Relaxed structures from a DFT study of Mo((CH3)3CN)(N(CH3)2)2 adsorbed on Si-terminated tetragonal MoSi2(112)

They can include metastable forms and reference structures, such as a clean host or a free molecule. Learned potentials proposed many of the starting structures, and made any amorphous part.

A slab (C8H21Mo33N3Si80), relaxed in rev-vdW-DF2 with the first 64 atoms held:
145
Lattice="12.8556 0 0 -0.0108 12.8556 0 0 0 27.5" pbc="T T F"
Si 0.033 0.033 6
Si 6.461 0.033 6
Si 3.244 3.247 6
Si 9.672 3.247 6
Si 0.028 6.461 6
Si 6.456 6.461 6
Si 3.239 9.675 6
Si 9.667 9.675 6
Si 4.03 0.817 6.673
Si 10.458 0.817 6.673
Si 0.814 4.031 6.673
Si 7.242 4.031 6.673
Si 4.025 7.245 6.673
Si 10.453 7.245 6.673
Si 0.808 10.459 6.673
Si 7.236 10.459 6.673
Mo 1.63 1.631 7.321
Mo 8.058 1.631 7.321
Mo 4.841 4.845 7.321
Mo 11.269 4.845 7.321
Mo 1.624 8.059 7.321
Mo 8.052 8.059 7.321
Mo 4.836 11.273 7.321
Mo 11.263 11.273 7.321
Si 5.657 2.445 7.968
Si 12.085 2.445 7.968
Si 2.44 5.659 7.968
Si 8.868 5.659 7.968
Si 5.652 8.873 7.968
Si 12.079 8.873 7.968
Si 2.435 12.087 7.968
Si 8.863 12.087 7.968
Si 0.015 0.015 8.641
Si 6.443 0.015 8.641
Si 3.226 3.229 8.641
Si 9.654 3.229 8.641
Si 0.01 6.443 8.641
Si 6.438 6.443 8.641
Si 3.221 9.657 8.641
Si 9.649 9.657 8.641
Mo 4.042 0.829 9.289
Mo 10.47 0.829 9.289
Mo 0.826 4.043 9.289
Mo 7.253 4.043 9.289
Mo 4.037 7.257 9.289
Mo 10.465 7.257 9.289
Mo 0.82 10.471 9.289
Mo 7.248 10.471 9.289
Si 1.642 1.643 9.937
Si 8.069 1.643 9.937
Si 4.853 4.857 9.937
Si 11.281 4.857 9.937
Si 1.636 8.071 9.937
Si 8.064 8.071 9.937
Si 4.847 11.285 9.937
Si 11.275 11.285 9.937
Si 5.639 2.427 10.609
Si 12.066 2.427 10.609
Si 2.422 5.641 10.609
Si 8.85 5.641 10.609
Si 5.633 8.855 10.609
Si 12.061 8.855 10.609
Si 2.417 12.069 10.609
Si 8.845 12.069 10.609
Mo 0.024 0.023 11.238
Mo 6.458 0.023 11.269
Mo 3.237 3.239 11.256
Mo 9.659 3.231 11.267
Mo 0.022 6.448 11.261
Mo 6.443 6.45 11.251
Mo 3.221 9.666 11.268
Mo 9.659 9.67 11.285
Si 4.026 0.824 11.848
Si 10.459 0.81 11.848
Si 0.814 4.035 11.845
Si 7.23 4.022 11.84
Si 4.008 7.237 11.839
Si 10.453 7.263 11.822
Si 7.241 10.475 11.821
Si 0.803 10.456 11.862
Si 11.264 11.255 12.62
Si 1.652 1.639 12.718
Si 4.844 4.844 12.748
Si 11.282 4.847 12.732
Si 8.041 8.027 12.681
Si 4.855 11.27 12.738
Si 8.081 1.613 12.758
Si 1.605 8.081 12.777
Mo 5.623 2.398 13.178
Mo 12.051 2.427 13.153
Mo 2.392 5.622 13.178
Mo 8.816 5.615 13.162
Mo 5.605 8.823 13.153
Mo 12.023 8.845 13.18
Mo 8.868 12.034 13.213
Mo 2.412 12.059 13.159
Si 0.05 0.044 13.79
Si 6.439 6.431 13.85
Si 3.26 3.209 13.857
Si 9.685 3.226 13.86
Si 0.033 6.445 13.867
Si 3.226 9.678 13.862
Si 6.498 12.844 13.879
Si 10.466 7.097 14.223
Si 7.312 10.227 14.209
Si 4.1 0.624 14.323
Si 0.853 3.87 14.322
Si 7.252 3.915 14.313
Si 3.978 7.194 14.31
Si 9.701 9.624 14.276
Si 10.547 0.762 14.45
Si 0.775 10.486 14.495
Mo 11.383 11.274 15.162
N 10.704 0.504 16.249
N 9.937 9.834 16.177
N 0.21 10.795 16.152
H 8.599 0.326 16.412
H 12.758 1.009 16.445
H 11.438 8.351 16.373
H 8.304 11.148 16.458
H 1.912 8.785 16.661
H 2.853 11.145 16.688
C 11.797 1.216 16.933
H 11.624 2.309 16.914
H 9.796 7.833 16.903
C 10.515 8.677 16.869
C 9.449 0.715 16.989
C 8.808 10.319 16.97
H 8.071 9.511 17.147
H 9.281 1.797 17.152
C 0.881 10.553 17.435
H 1.898 12.488 17.354
C 1.293 9.07 17.527
C 2.15 11.425 17.486
H 0.416 8.41 17.555
H 10.765 8.943 17.91
H 9.49 0.216 17.971
H 11.851 0.888 17.983
H 9.159 10.686 17.951
H 1.884 8.899 18.441
H 11.859 10.411 18.548
H 2.655 11.301 18.457
C 12.826 10.925 18.611
H 12.638 12.006 18.626
H 0.448 10.649 19.564

A slab (C8H21Mo33N3Si80), relaxed in rev-vdW-DF2 with the first 64 atoms held:
145
Lattice="12.8556 0 0 -0.0108 12.8556 0 0 0 27.5" pbc="T T F"
Si 0.033 0.033 6
Si 6.461 0.033 6
Si 3.244 3.247 6
Si 9.672 3.247 6
Si 0.028 6.461 6
Si 6.456 6.461 6
Si 3.239 9.675 6
Si 9.667 9.675 6
Si 4.03 0.817 6.673
Si 10.458 0.817 6.673
Si 0.814 4.031 6.673
Si 7.242 4.031 6.673
Si 4.025 7.245 6.673
Si 10.453 7.245 6.673
Si 0.808 10.459 6.673
Si 7.236 10.459 6.673
Mo 1.63 1.631 7.321
Mo 8.058 1.631 7.321
Mo 4.841 4.845 7.321
Mo 11.269 4.845 7.321
Mo 1.624 8.059 7.321
Mo 8.052 8.059 7.321
Mo 4.836 11.273 7.321
Mo 11.263 11.273 7.321
Si 5.657 2.445 7.968
Si 12.085 2.445 7.968
Si 2.44 5.659 7.968
Si 8.868 5.659 7.968
Si 5.652 8.873 7.968
Si 12.079 8.873 7.968
Si 2.435 12.087 7.968
Si 8.863 12.087 7.968
Si 0.015 0.015 8.641
Si 6.443 0.015 8.641
Si 3.226 3.229 8.641
Si 9.654 3.229 8.641
Si 0.01 6.443 8.641
Si 6.438 6.443 8.641
Si 3.221 9.657 8.641
Si 9.649 9.657 8.641
Mo 4.042 0.829 9.289
Mo 10.47 0.829 9.289
Mo 0.826 4.043 9.289
Mo 7.253 4.043 9.289
Mo 4.037 7.257 9.289
Mo 10.465 7.257 9.289
Mo 0.82 10.471 9.289
Mo 7.248 10.471 9.289
Si 1.642 1.643 9.937
Si 8.069 1.643 9.937
Si 4.853 4.857 9.937
Si 11.281 4.857 9.937
Si 1.636 8.071 9.937
Si 8.064 8.071 9.937
Si 4.847 11.285 9.937
Si 11.275 11.285 9.937
Si 5.639 2.427 10.609
Si 12.066 2.427 10.609
Si 2.422 5.641 10.609
Si 8.85 5.641 10.609
Si 5.633 8.855 10.609
Si 12.061 8.855 10.609
Si 2.417 12.069 10.609
Si 8.845 12.069 10.609
Mo 0.022 0.018 11.277
Mo 6.455 0.024 11.26
Mo 3.241 3.234 11.26
Mo 9.662 3.237 11.26
Mo 6.439 6.45 11.277
Mo 0.024 6.454 11.278
Mo 3.225 9.66 11.265
Mo 9.656 9.668 11.262
Si 10.453 0.815 11.849
Si 0.808 4.036 11.84
Si 7.237 4.025 11.849
Si 4.025 7.241 11.834
Si 10.443 7.256 11.84
Si 0.81 10.454 11.835
Si 4.03 0.819 11.85
Si 7.229 10.466 11.851
Si 1.625 8.055 12.574
Si 1.651 1.623 12.733
Si 8.063 1.628 12.737
Si 4.839 4.845 12.737
Si 11.273 4.826 12.721
Si 8.068 8.056 12.736
Si 4.852 11.268 12.733
Si 11.268 11.262 12.725
Mo 5.613 2.405 13.181
Mo 12.042 2.406 13.18
Mo 2.411 5.644 13.176
Mo 8.823 5.616 13.172
Mo 5.603 8.839 13.166
Mo 12.079 8.836 13.18
Mo 2.4 12.041 13.164
Mo 8.829 12.037 13.182
Si 3.207 9.631 13.836
Si 0.029 0.014 13.873
Si 3.278 3.219 13.866
Si 9.656 3.216 13.855
Si 0.072 6.437 13.922
Si 6.449 6.442 13.874
Si 9.717 9.629 13.873
Si 6.478 12.842 13.862
Si 4.111 0.598 14.329
Si 10.429 0.731 14.336
Si 0.916 3.823 14.292
Si 7.225 3.934 14.335
Si 10.555 7.011 14.283
Si 7.33 10.216 14.325
Si 4.052 7.14 14.383
Si 0.742 10.457 14.386
Mo 1.463 7.888 15.416
N 3.643 7.355 16.153
N 0.965 10.068 16.159
H 3.124 5.304 16.322
H 4.478 9.294 16.363
H 11.763 9.585 16.351
H 2.921 10.866 16.352
N 0.694 7.147 16.815
H 12.643 4.617 16.896
C 3.683 6.066 16.881
C 4.39 8.36 16.93
C 12.54 10.13 16.902
C 1.988 10.8 16.925
H 4.73 5.731 16.997
H 10.945 6.47 16.996
H 12.227 11.183 17.022
H 5.412 7.995 17.14
H 1.644 11.83 17.132
H 1.305 4.713 17.831
C 0.241 4.987 17.828
H 3.236 6.189 17.878
C 0.056 6.512 17.945
C 11.404 6.829 17.931
H 3.876 8.548 17.887
H 12.669 9.68 17.898
H 2.174 10.287 17.883
H 11.216 7.907 18.02
H 12.603 4.487 18.676
H 10.912 6.317 18.772
H 1.759 6.79 19.292
C 0.688 7.029 19.251
H 0.573 8.119 19.337
H 0.196 6.559 20.116

A slab (C8H21Mo33N3Si80), relaxed in rev-vdW-DF2 with the first 64 atoms held:
145
Lattice="12.8556 0 0 -0.0108 12.8556 0 0 0 27.5" pbc="T T F"
Si 0.033 0.033 6
Si 6.461 0.033 6
Si 3.244 3.247 6
Si 9.672 3.247 6
Si 0.028 6.461 6
Si 6.456 6.461 6
Si 3.239 9.675 6
Si 9.667 9.675 6
Si 4.03 0.817 6.673
Si 10.458 0.817 6.673
Si 0.814 4.031 6.673
Si 7.242 4.031 6.673
Si 4.025 7.245 6.673
Si 10.453 7.245 6.673
Si 0.808 10.459 6.673
Si 7.236 10.459 6.673
Mo 1.63 1.631 7.321
Mo 8.058 1.631 7.321
Mo 4.841 4.845 7.321
Mo 11.269 4.845 7.321
Mo 1.624 8.059 7.321
Mo 8.052 8.059 7.321
Mo 4.836 11.273 7.321
Mo 11.263 11.273 7.321
Si 5.657 2.445 7.968
Si 12.085 2.445 7.968
Si 2.44 5.659 7.968
Si 8.868 5.659 7.968
Si 5.652 8.873 7.968
Si 12.079 8.873 7.968
Si 2.435 12.087 7.968
Si 8.863 12.087 7.968
Si 0.015 0.015 8.641
Si 6.443 0.015 8.641
Si 3.226 3.229 8.641
Si 9.654 3.229 8.641
Si 0.01 6.443 8.641
Si 6.438 6.443 8.641
Si 3.221 9.657 8.641
Si 9.649 9.657 8.641
Mo 4.042 0.829 9.289
Mo 10.47 0.829 9.289
Mo 0.826 4.043 9.289
Mo 7.253 4.043 9.289
Mo 4.037 7.257 9.289
Mo 10.465 7.257 9.289
Mo 0.82 10.471 9.289
Mo 7.248 10.471 9.289
Si 1.642 1.643 9.937
Si 8.069 1.643 9.937
Si 4.853 4.857 9.937
Si 11.281 4.857 9.937
Si 1.636 8.071 9.937
Si 8.064 8.071 9.937
Si 4.847 11.285 9.937
Si 11.275 11.285 9.937
Si 5.639 2.427 10.609
Si 12.066 2.427 10.609
Si 2.422 5.641 10.609
Si 8.85 5.641 10.609
Si 5.633 8.855 10.609
Si 12.061 8.855 10.609
Si 2.417 12.069 10.609
Si 8.845 12.069 10.609
Mo 0.018 6.443 11.249
Mo 0.014 0.031 11.254
Mo 6.45 0.016 11.25
Mo 3.235 3.23 11.272
Mo 9.665 3.239 11.256
Mo 6.452 6.443 11.26
Mo 3.233 9.662 11.265
Mo 9.652 9.665 11.278
Si 10.449 0.82 11.845
Si 0.795 4.029 11.841
Si 7.249 4.027 11.846
Si 10.453 7.241 11.849
Si 0.784 10.518 11.824
Si 7.224 10.459 11.848
Si 4.043 0.801 11.856
Si 4.03 7.276 11.89
Si 1.631 7.955 12.601
Si 4.797 11.232 12.629
Si 1.653 1.616 12.722
Si 8.076 1.622 12.721
Si 4.862 4.826 12.685
Si 11.279 4.84 12.755
Si 8.048 8.069 12.756
Si 11.305 11.261 12.776
Mo 5.632 2.416 13.166
Mo 12.048 2.398 13.171
Mo 2.402 5.598 13.164
Mo 8.826 5.626 13.178
Mo 5.622 8.829 13.199
Mo 12.065 8.818 13.157
Mo 2.423 12.107 13.165
Mo 8.824 12.056 13.159
Si 6.444 0.012 13.821
Si 3.293 3.222 13.867
Si 9.702 3.195 13.857
Si 0.042 6.415 13.853
Si 6.487 6.427 13.853
Si 9.697 9.674 13.868
Si 0.108 12.841 13.887
Si 1.285 9.965 14.09
Si 10.598 0.547 14.301
Si 0.907 3.804 14.302
Si 7.332 3.829 14.32
Si 10.483 7.141 14.319
Si 4.067 0.743 14.435
Si 4.152 6.923 14.354
Si 7.273 10.383 14.415
Si 3.487 9.279 14.655
Mo 4.89 11.206 15.17
N 4.218 0.483 16.235
N 6.98 10.642 16.2
H 2.158 0.012 16.342
N 3.803 9.953 16.268
H 7.848 12.568 16.337
H 6.171 1.272 16.436
H 6.384 8.618 16.426
C 2.905 0.592 16.901
H 2.577 1.649 16.929
H 1.213 9.328 16.852
C 7 9.365 16.945
C 7.76 11.649 16.931
C 5.221 1.25 16.985
H 8.037 8.987 17.014
H 4.89 2.296 17.13
H 8.782 11.278 17.133
H 2.877 7.527 17.152
H 1.548 11.005 17.363
C 3.25 9.637 17.59
C 1.74 9.948 17.594
H 4.498 7.853 17.822
H 2.958 0.223 17.936
C 3.437 8.136 17.878
H 7.269 11.876 17.892
H 5.383 0.792 17.975
H 6.614 9.511 17.963
H 4.024 11.512 18.393
H 1.315 9.723 18.584
C 3.958 10.456 18.68
H 3.068 7.899 18.888
H 4.977 10.088 18.851
H 3.411 10.385 19.633
